Relaxed structures from a DFT study of the gas-phase oxidative addition Rh(Me-amd)(CO)2 + HCl → RhH(Me-amd)Cl(CO)2; Me-amd: N,N'-dimethylacetamidinate

They can include metastable forms and fragments. Learned potentials proposed many of the starting structures.

A free molecule (6 C, 1 Cl, 10 H, 2 N, 2 O and 1 Rh atoms, singlet), relaxed in ωB97X-D3(BJ):
22
pbc="F F F"
Rh 1.028 1.023 -0.471
C -0.213 0.514 2.39
H -1.052 1.198 2.175
H -0.576 -0.305 3.032
H 0.555 1.063 2.955
N 0.371 0.002 1.17
C -0.216 -0.907 0.4
C -1.378 -1.76 0.801
H -1.35 -1.991 1.873
H -2.304 -1.201 0.586
H -1.397 -2.699 0.233
N 0.322 -0.861 -0.813
C -0.319 -1.396 -1.993
H -0.695 -2.416 -1.815
H 0.416 -1.451 -2.81
H -1.159 -0.757 -2.316
C 1.593 2.675 0.343
O 1.888 3.635 0.863
C 1.529 1.545 -2.256
O 1.785 1.816 -3.324
Cl -1.252 1.868 -0.785
H 2.423 0.406 -0.237

The reactants' complex (6 C, 1 Cl, 10 H, 2 N, 2 O and 1 Rh atoms, singlet), relaxed in ωB97X-D3(BJ):
22
pbc="F F F"
Rh 0.108 -0.367 -1.625
C 2.345 -0.483 0.707
H 3.112 -0.864 0.019
H 2.848 0.201 1.412
H 1.943 -1.339 1.279
N 1.327 0.205 -0.061
C 0.287 0.806 0.514
C 0.123 1.017 1.99
H 1.092 1.042 2.503
H -0.467 0.181 2.4
H -0.418 1.95 2.195
N -0.639 1.111 -0.394
C -1.982 1.497 -0.012
H -2.518 0.697 0.53
H -1.977 2.4 0.621
H -2.556 1.737 -0.919
C -1.312 -0.591 -2.835
O -2.201 -0.712 -3.538
C 1.138 -1.722 -2.42
O 1.782 -2.552 -2.862
Cl -1.255 -2.425 0.775
H -0.78 -1.789 -0.279
